Relaxed structures: Pm-3m ScAl3(111) on P63/mmc CuS(0001)

3 cells of ScAl3(111) on 7 of CuS(0001), with [11-2] along [5-4-10]; the film is strained by −0.6% and −0.6% in the plane and +0.5% along its normal. The learned potential PET-MAD placed the film on the substrate, for up to three pairs of terminations. DFT then relaxed up to 6 Å on each side of the interface, with the rest of the substrate held and the rest of the film rigid, and the same atoms of each slab alone.

The interface (45 Al, 42 Cu, 42 S and 15 Sc atoms), relaxed in r2SCAN+rVV10:
144
Lattice="-1.8775 9.7557 0 -7.5099 -6.5038 0 0 0 40.32" pbc="T T F"
Cu -7.535 -4.348 7.437
Cu -5.657 -1.096 7.437
Cu -1.903 -1.096 7.437
Cu -7.535 2.156 7.437
Cu -3.78 2.156 7.437
Cu -5.657 5.407 7.437
Cu -1.903 5.407 7.437
S -5.656 -3.265 7.635
S -7.534 -0.014 7.635
S -3.779 -0.014 7.635
S -0.024 -0.013 7.635
S -5.656 3.238 7.635
S -1.901 3.238 7.635
S -3.779 6.49 7.635
S -5.655 -3.251 9.822
S -7.533 0.001 9.822
S -3.778 0.001 9.822
S -0.023 0.001 9.822
S -5.655 3.253 9.822
S -1.9 3.253 9.822
S -3.778 6.505 9.822
Cu -7.534 -2.167 10.509
Cu -3.779 -2.167 10.509
Cu -5.657 1.084 10.509
Cu -1.902 1.084 10.509
Cu -7.534 4.336 10.509
Cu -3.779 4.336 10.509
Cu -1.902 7.588 10.509
Cu -7.51 -4.336 12.817
S -7.51 -2.168 12.817
S -3.755 -2.168 12.817
Cu -5.632 -1.084 12.817
Cu -1.877 -1.084 12.817
S -5.632 1.084 12.817
S -1.877 1.084 12.817
Cu -7.51 2.168 12.817
Cu -3.755 2.168 12.817
S -7.51 4.336 12.817
S -3.755 4.336 12.817
Cu -5.632 5.42 12.817
Cu -1.877 5.42 12.817
S -1.877 7.588 12.817
Cu -7.51 -2.168 15.14
Cu -3.755 -2.168 15.14
Cu -5.632 1.084 15.14
Cu -1.877 1.084 15.14
Cu -7.51 4.336 15.14
Cu -3.755 4.336 15.14
Cu -1.877 7.588 15.14
S -5.632 -3.252 15.835
S -7.51 0 15.835
S -3.755 0 15.835
S 0 0 15.835
S -5.632 3.252 15.835
S -1.877 3.252 15.835
S -3.755 6.504 15.835
S -7.477 -0.006 17.942
S -1.874 3.247 17.921
S -5.643 3.275 17.942
S -1.897 9.729 17.942
S -5.654 -3.263 17.954
S -3.748 0.022 17.954
S -3.734 6.48 17.954
Cu -7.514 2.168 18.542
Cu -7.536 -4.362 18.56
Cu -3.764 2.208 18.561
Cu -1.838 5.407 18.558
Cu -5.601 -1.098 18.652
Cu -1.908 -1.11 18.651
Cu -5.638 5.452 18.66
Cu -3.764 -2.171 20.167
S -7.602 -4.276 20.829
S -7.518 2.176 20.788
S -3.665 2.211 20.829
S -1.884 5.325 20.827
S -1.894 -1.241 21.068
S -5.496 -1.011 21.069
S -5.762 5.507 21.076
Cu -7.416 -2.095 21.269
Cu -1.868 0.963 21.285
Cu -3.863 4.384 21.265
Cu -5.6 1.288 21.423
Cu -7.705 4.282 21.441
Cu -1.738 7.46 21.435
Sc -3.76 -2.165 23.027
Sc -1.878 3.25 22.986
Al -7.495 -5.411 23.329
Al -8.485 -0.532 23.32
Al -4.69 2.684 23.321
Sc -7.515 2.169 23.383
Al -6.571 -2.759 23.498
Al -5.587 0.026 23.461
Al -2.863 0.576 23.513
Al -6.621 4.905 23.476
Al -3.714 5.431 23.504
Al -2.822 8.086 23.468
Al -7.849 -3.789 25.667
Al -4.993 -3.216 25.717
Al -4.042 -0.578 25.722
Al -3.103 2.186 25.681
Al -2.185 4.839 25.674
Al -4.103 7.032 25.714
Sc -6.888 -1.052 25.754
Sc -1.223 -0.021 25.766
Al -8.751 1.075 25.781
Al -5.943 1.632 25.781
Al -7.833 3.779 25.782
Sc -5.042 4.315 25.763
Sc -6.251 -4.344 28.109
Al -8.127 -2.173 28.112
Al -5.316 -1.634 28.11
Al -2.495 -1.089 28.112
Al -7.188 0.536 28.106
Sc -4.373 1.076 28.109
Al -1.556 1.62 28.106
Al -9.071 2.702 28.11
Al -6.25 3.247 28.112
Al -3.438 3.786 28.11
Al -5.311 5.956 28.106
Sc -2.496 6.496 28.109
Sc -3.747 -2.172 30.428
Sc -7.502 2.164 30.428
Sc -1.87 3.248 30.428
Al -7.496 -5.418 30.494
Al -6.561 -2.726 30.494
Al -8.453 -0.543 30.495
Al -5.618 0.001 30.494
Al -2.82 0.541 30.495
Al -4.684 2.694 30.494
Al -6.575 4.876 30.495
Al -3.741 5.421 30.494
Al -2.806 8.114 30.494
Sc -6.879 -1.085 32.817
Sc -1.246 -0.001 32.817
Sc -5.001 4.335 32.817
Al -7.795 -3.806 32.901
Al -5.018 -3.268 32.903
Al -4.066 -0.526 32.902
Al -8.773 1.068 32.903
Al -5.917 1.614 32.901
Al -3.14 2.152 32.903
Al -7.821 3.809 32.902
Al -2.189 4.893 32.902
Al -4.04 7.034 32.901

The strained slab of Pm-3m ScAl3(111) alone (45 Al and 15 Sc atoms), relaxed in r2SCAN+rVV10:
60
Lattice="-1.8775 9.7557 0 -7.5099 -6.5038 0 0 0 23.04" pbc="T T F"
Al -7.502 -5.403 6.677
Al -6.575 -2.728 6.677
Al -8.472 -0.534 6.664
Al -5.624 0.017 6.676
Al -2.839 0.55 6.663
Al -4.697 2.692 6.677
Al -6.594 4.886 6.663
Al -3.747 5.437 6.676
Al -2.82 8.112 6.677
Sc -3.762 -2.165 6.829
Sc -7.517 2.171 6.829
Sc -1.885 3.255 6.829
Al -7.812 -3.798 9.125
Al -5.026 -3.268 9.131
Al -4.073 -0.519 9.132
Al -8.781 1.068 9.131
Al -5.935 1.622 9.125
Al -3.148 2.152 9.131
Al -7.828 3.817 9.132
Al -2.195 4.901 9.132
Al -4.057 7.042 9.125
Sc -6.888 -1.083 9.188
Sc -1.255 0.001 9.188
Sc -5.01 4.337 9.188
Sc -6.261 -4.336 11.519
Al -8.137 -2.165 11.522
Al -5.326 -1.626 11.521
Al -2.505 -1.081 11.522
Al -7.199 0.544 11.517
Sc -4.383 1.084 11.519
Al -1.566 1.628 11.517
Al -9.081 2.71 11.521
Al -6.26 3.255 11.522
Al -3.449 3.794 11.521
Al -5.321 5.964 11.517
Sc -2.506 6.504 11.519
Sc -3.757 -2.164 13.839
Sc -7.512 2.172 13.839
Sc -1.88 3.256 13.839
Al -7.506 -5.41 13.905
Al -6.571 -2.717 13.905
Al -8.463 -0.535 13.906
Al -5.628 0.009 13.905
Al -2.83 0.549 13.906
Al -4.694 2.702 13.905
Al -6.585 4.884 13.906
Al -3.751 5.429 13.905
Al -2.817 8.122 13.905
Sc -6.889 -1.077 16.227
Sc -1.256 0.007 16.227
Sc -5.011 4.343 16.227
Al -7.805 -3.798 16.311
Al -5.028 -3.26 16.314
Al -4.076 -0.518 16.313
Al -8.783 1.076 16.314
Al -5.927 1.622 16.311
Al -3.15 2.16 16.314
Al -7.831 3.817 16.313
Al -2.199 4.901 16.313
Al -4.05 7.042 16.311

The interface (45 Al, 42 Cu, 42 S and 15 Sc atoms), relaxed in r2SCAN+rVV10:
144
Lattice="-1.8775 9.7557 0 -7.5099 -6.5038 0 0 0 40.32" pbc="T T F"
Cu -7.516 -4.341 7.342
Cu -5.638 -1.089 7.342
Cu -1.883 -1.089 7.342
Cu -7.516 2.163 7.342
Cu -3.761 2.163 7.342
Cu -5.638 5.415 7.342
Cu -1.883 5.415 7.342
S -7.516 -2.173 7.357
S -3.761 -2.173 7.357
S -5.638 1.079 7.357
S -1.883 1.079 7.357
S -7.516 4.331 7.357
S -3.761 4.331 7.357
S -1.883 7.582 7.357
Cu -7.507 -2.171 9.633
Cu -3.752 -2.171 9.633
Cu -5.629 1.081 9.633
Cu -1.874 1.081 9.633
Cu -7.507 4.333 9.633
Cu -3.752 4.333 9.633
Cu -1.874 7.585 9.633
S -5.631 -3.256 10.373
S -7.508 -0.004 10.373
S -3.753 -0.004 10.373
S -9.386 3.248 10.373
S -5.631 3.248 10.373
S -1.876 3.248 10.373
S -3.753 6.5 10.373
S -5.632 -3.252 12.47
S -7.51 0 12.47
S -3.755 0 12.47
S 0 0 12.47
S -5.632 3.252 12.47
S -1.877 3.252 12.47
S -3.755 6.504 12.47
Cu -7.51 -4.336 13.165
Cu -5.632 -1.084 13.165
Cu -1.877 -1.084 13.165
Cu -7.51 2.168 13.165
Cu -3.755 2.168 13.165
Cu -5.632 5.42 13.165
Cu -1.877 5.42 13.165
S -7.51 -4.336 15.489
Cu -7.51 -2.168 15.489
Cu -3.755 -2.168 15.489
S -5.632 -1.084 15.489
S -1.877 -1.084 15.489
Cu -5.632 1.084 15.489
Cu -1.877 1.084 15.489
S -7.51 2.168 15.489
S -3.755 2.168 15.489
Cu -7.51 4.336 15.489
Cu -3.755 4.336 15.489
S -5.632 5.42 15.489
S -1.877 5.42 15.489
Cu -1.877 7.588 15.489
Cu -5.581 -1.068 17.786
Cu -1.862 -1.058 17.816
Cu -7.506 2.188 17.818
Cu -3.703 2.228 17.813
Cu -1.808 5.392 17.822
Cu -5.587 5.456 17.78
Cu -7.283 -4.226 17.979
S -7.461 0.023 18.447
S -5.619 3.298 18.432
S -7.494 -6.453 18.467
S -3.726 0.085 18.482
S -1.792 3.245 18.476
S -3.666 6.508 18.454
S -5.412 -3.124 18.651
Cu -4.153 -2.345 20.54
S -3.889 -0.073 20.641
S -7.544 -0.02 20.584
S -2.068 3.132 20.625
S -5.793 3.253 20.568
S -3.899 6.456 20.592
S -2.037 9.616 20.606
Cu -5.759 1.152 21.424
Cu -3.902 4.264 21.422
Cu -1.943 7.419 21.434
Cu -1.968 1.007 21.478
Cu -7.75 4.064 21.452
Cu -8.228 -1.906 21.569
S -5.55 -3.415 21.861
Al -4.969 2.677 23.364
Sc -4.076 -2.246 23.518
Al -0.282 1 23.456
Sc -7.784 2.106 23.507
Al -1.268 5.956 23.516
Al -3.117 8.093 23.504
Al -6.945 -2.666 23.589
Al -5.927 -0.029 23.575
Al -3.098 0.456 23.559
Sc -2.164 3.179 23.573
Al -6.808 4.763 23.615
Al -4.043 5.347 23.6
Sc -6.59 -4.39 25.94
Al -5.621 -1.678 25.904
Al -2.801 -1.155 25.91
Al -7.484 0.464 25.872
Al -1.867 1.537 25.916
Al -6.573 3.176 25.916
Al -3.766 3.731 25.915
Al -5.643 5.892 25.919
Al -1.881 9.14 25.863
Sc -4.657 1.035 25.957
Al -0.951 4.276 25.961
Sc -2.802 6.419 25.966
Al -5.317 -3.322 28.295
Sc -7.192 -1.154 28.292
Al -4.375 -0.608 28.293
Sc -1.559 -0.07 28.292
Al -6.255 1.556 28.289
Al -3.439 2.098 28.295
Al -0.623 2.64 28.289
Al -8.13 3.728 28.293
Sc -5.314 4.266 28.292
Al -2.497 4.812 28.293
Al -4.378 6.976 28.289
Al -1.562 7.518 28.295
Sc -4.066 -2.237 30.611
Sc -7.821 2.099 30.611
Sc -2.189 3.183 30.611
Al -6.883 -2.767 30.678
Al -5.95 -0.075 30.677
Al -3.116 0.469 30.677
Al -0.318 1.009 30.677
Al -5.006 2.653 30.678
Al -6.871 4.805 30.677
Al -4.073 5.345 30.677
Al -1.239 5.889 30.677
Al -3.128 8.072 30.678
Sc -6.572 -4.402 33
Sc -4.695 1.018 33
Sc -2.817 6.437 33
Al -5.649 -1.686 33.085
Al -2.8 -1.136 33.086
Al -7.503 0.452 33.084
Al -1.871 1.536 33.084
Al -6.555 3.199 33.086
Al -3.772 3.733 33.085
Al -0.923 4.284 33.086
Al -5.626 5.871 33.084
Al -1.894 9.153 33.085
